Relaxed surfaces of Hf3Sc4O12 (P-1)

Miller indices refer to the conventional cell with roughly a = 6.1 Å, b = 6.1 Å, c = 6.1 Å, alpha = 99.5°, beta = 99.5°, gamma = 99.5°. A slab's termination, or an adsorbate's site, needn't be the most stable one. Unless it was free, the lattice is the bulk crystal's, which may come from another functional.

A (01-2) slab with OH added as an adsorbate (1 H, 9 Hf, 37 O and 12 Sc atoms, net moment 1 μB), relaxed in r2SCAN with the first 31 atoms held:
59
Lattice="6.107 0 0 3.0464 12.4884 0 0 0 22.7413" pbc="T T F"
O 4.118 7.003 6.246
O 4.125 3.595 6.447
O 7.044 5.499 6.436
O 7.118 8.592 6.629
O 4.233 0.604 6.661
O 0.867 1.924 6.754
Hf 3.078 5.316 6.953
Sc 2.927 2.038 7.143
Hf 6.021 0.154 7.295
Sc 6.126 3.824 7.283
Hf 5.892 7.113 7.272
O 8.483 10.682 7.338
Sc 2.939 8.63 7.368
Sc 6.392 10.434 7.399
O 4.882 9.019 7.828
O 4.973 12.008 7.797
O 2.102 3.887 8.115
O 4.899 5.393 8.189
O 2.456 6.776 8.21
O 3.176 1.692 9.18
O 5.839 0.312 9.253
O 5.944 3.255 9.388
O 6.181 7.398 9.398
O 6.399 10.54 9.422
O 2.79 9.004 9.576
Hf 5.25 12.353 9.798
Sc 1.862 3.335 10.014
Sc 4.883 8.959 10.001
Hf 2.014 7.12 10.121
Sc 5.251 5.281 10.24
Sc 8.272 10.906 10.227
Hf 4.878 1.874 10.402
O 1.284 5.226 10.68
O 3.819 3.724 10.842
O 3.971 6.883 10.845
O 4.19 10.993 10.846
O 3.872 0.007 11.016
O 1.091 1.56 11.081
O 7.705 7.468 12.043
O 5.307 8.888 12.044
O 8.068 10.413 12.146
O 4.869 1.911 12.418
O 5.358 5.286 12.386
O 1.901 3.501 12.945
Sc 7.312 5.582 12.864
Sc 3.97 3.859 12.967
Hf 4.31 7.179 12.968
Sc 4.06 10.474 12.956
Sc 7.273 12.22 13.029
Hf 0.759 1.813 13.107
Hf 7.095 8.944 13.291
O 3.196 12.335 13.531
O 3.11 5.698 13.633
O 2.582 0.944 13.711
O 3.147 8.782 13.775
O 6.05 10.702 13.784
O 6.061 7.3 14.026
O 5.594 3.099 14.37
H 5.933 3.583 15.128

A (01-2) slab with OH added as an adsorbate (1 H, 9 Hf, 37 O and 12 Sc atoms, net moment 1 μB), relaxed in r2SCAN with the first 31 atoms held:
59
Lattice="6.107 0 0 3.0464 12.4884 0 0 0 22.7413" pbc="T T F"
O 4.118 7.003 6.246
O 4.125 3.595 6.447
O 7.044 5.499 6.436
O 7.118 8.592 6.629
O 4.233 0.604 6.661
O 0.867 1.924 6.754
Hf 3.078 5.316 6.953
Sc 2.927 2.038 7.143
Hf 6.021 0.154 7.295
Sc 6.126 3.824 7.283
Hf 5.892 7.113 7.272
O 8.483 10.682 7.338
Sc 2.939 8.63 7.368
Sc 6.392 10.434 7.399
O 4.882 9.019 7.828
O 4.973 12.008 7.797
O 2.102 3.887 8.115
O 4.899 5.393 8.189
O 2.456 6.776 8.21
O 3.176 1.692 9.18
O 5.839 0.312 9.253
O 5.944 3.255 9.388
O 6.181 7.398 9.398
O 6.399 10.54 9.422
O 2.79 9.004 9.576
Hf 5.25 12.353 9.798
Sc 1.862 3.335 10.014
Sc 4.883 8.959 10.001
Hf 2.014 7.12 10.121
Sc 5.251 5.281 10.24
Sc 8.272 10.906 10.227
Hf 4.878 1.889 10.425
O 7.342 5.278 10.676
O 3.709 3.653 10.837
O 3.96 6.784 10.762
O 4.179 10.993 10.827
O 1.282 1.434 10.978
O 3.923 0.05 11.059
O 5.189 8.81 11.997
O 1.848 7.529 12.148
O 8.085 10.313 12.174
O 5.195 2.2 12.412
O 5.232 5.155 12.371
Hf 1.081 1.629 12.925
O 1.587 3.586 12.854
Sc 3.688 3.685 12.875
Sc 7.192 5.639 12.877
Hf 4.195 6.988 12.875
Sc 3.988 10.504 12.937
Sc 7.226 12.311 13.093
Hf 6.875 8.983 13.248
O 2.948 1.386 13.548
O 3.18 12.373 13.494
O 5.916 10.836 13.574
O 3.019 5.557 13.651
O 6.016 7.133 13.837
O 3.675 8.741 13.978
O 7.833 9.258 15.024
H 2.107 8.637 15.648

A (01-2) slab with OH added as an adsorbate (1 H, 9 Hf, 37 O and 12 Sc atoms, net moment 1 μB), relaxed in r2SCAN with the first 31 atoms held:
59
Lattice="6.107 0 0 3.0464 12.4884 0 0 0 22.7413" pbc="T T F"
O 4.118 7.003 6.246
O 4.125 3.595 6.447
O 7.044 5.499 6.436
O 7.118 8.592 6.629
O 4.233 0.604 6.661
O 0.867 1.924 6.754
Hf 3.078 5.316 6.953
Sc 2.927 2.038 7.143
Hf 6.021 0.154 7.295
Sc 6.126 3.824 7.283
Hf 5.892 7.113 7.272
O 8.483 10.682 7.338
Sc 2.939 8.63 7.368
Sc 6.392 10.434 7.399
O 4.882 9.019 7.828
O 4.973 12.008 7.797
O 2.102 3.887 8.115
O 4.899 5.393 8.189
O 2.456 6.776 8.21
O 3.176 1.692 9.18
O 5.839 0.312 9.253
O 5.944 3.255 9.388
O 6.181 7.398 9.398
O 6.399 10.54 9.422
O 2.79 9.004 9.576
Hf 5.25 12.353 9.798
Sc 1.862 3.335 10.014
Sc 4.883 8.959 10.001
Hf 2.014 7.12 10.121
Sc 5.251 5.281 10.24
Sc 8.272 10.906 10.227
Hf 4.885 1.872 10.456
O 7.364 5.234 10.658
O 3.748 3.71 10.811
O 4.161 10.963 10.829
O 3.986 6.885 10.857
O 1.257 1.438 10.981
O 3.916 0.055 11.085
O 7.682 7.44 12.053
O 5.285 8.862 12.065
O 7.947 10.274 12.082
O 5.297 5.209 12.398
O 5.182 2.263 12.454
Sc 3.796 3.815 12.83
Hf 1.091 1.583 12.936
O 1.715 3.531 12.898
Sc 7.241 5.592 12.866
Sc 3.764 10.404 12.891
Hf 4.294 7.093 12.983
Sc 7.195 12.08 13.193
Hf 7.125 8.881 13.422
O 3.14 12.326 13.377
O 5.703 10.503 13.483
O 2.823 1.002 13.638
O 3.063 5.629 13.623
O 3.14 8.62 13.764
O 6.052 7.202 14.036
O 7.645 10.494 14.775
H 8.383 10.454 15.388

A (01-2) slab (9 Hf, 36 O and 12 Sc atoms), relaxed in r2SCAN with the first 31 atoms held:
57
Lattice="6.107 0 0 3.0464 12.4884 0 0 0 22.7413" pbc="T T F"
O 4.118 7.003 6.246
O 4.125 3.595 6.447
O 7.044 5.499 6.436
O 7.118 8.592 6.629
O 4.233 0.604 6.661
O 0.867 1.924 6.754
Hf 3.078 5.316 6.953
Sc 2.927 2.038 7.143
Hf 6.021 0.154 7.295
Sc 6.126 3.824 7.283
Hf 5.892 7.113 7.272
O 8.483 10.682 7.338
Sc 2.939 8.63 7.368
Sc 6.392 10.434 7.399
O 4.882 9.019 7.828
O 4.973 12.008 7.797
O 2.102 3.887 8.115
O 4.899 5.393 8.189
O 2.456 6.776 8.21
O 3.176 1.692 9.18
O 5.839 0.312 9.253
O 5.944 3.255 9.388
O 6.181 7.398 9.398
O 6.399 10.54 9.422
O 2.79 9.004 9.576
Hf 5.25 12.353 9.798
Sc 1.862 3.335 10.014
Sc 4.883 8.959 10.001
Hf 2.014 7.12 10.121
Sc 5.251 5.281 10.24
Sc 8.272 10.906 10.227
Hf 4.884 1.887 10.444
O 7.345 5.237 10.666
O 3.735 3.7 10.82
O 3.954 6.843 10.843
O 4.191 10.986 10.854
O 1.249 1.44 10.988
O 3.912 0.06 11.061
O 7.679 7.465 12.032
O 5.237 8.848 12.053
O 8.032 10.353 12.127
O 5.16 2.232 12.445
O 5.252 5.222 12.414
Sc 3.742 3.808 12.842
Hf 1.066 1.598 12.947
O 1.652 3.559 12.906
Sc 7.196 5.611 12.875
Hf 4.243 7.129 12.969
Sc 4.009 10.417 12.959
Sc 7.207 12.202 13.099
Hf 7.057 8.925 13.289
O 3.16 12.316 13.488
O 2.853 1.145 13.582
O 3.017 5.65 13.612
O 3.092 8.743 13.806
O 6.01 10.644 13.796
O 6.017 7.238 13.995
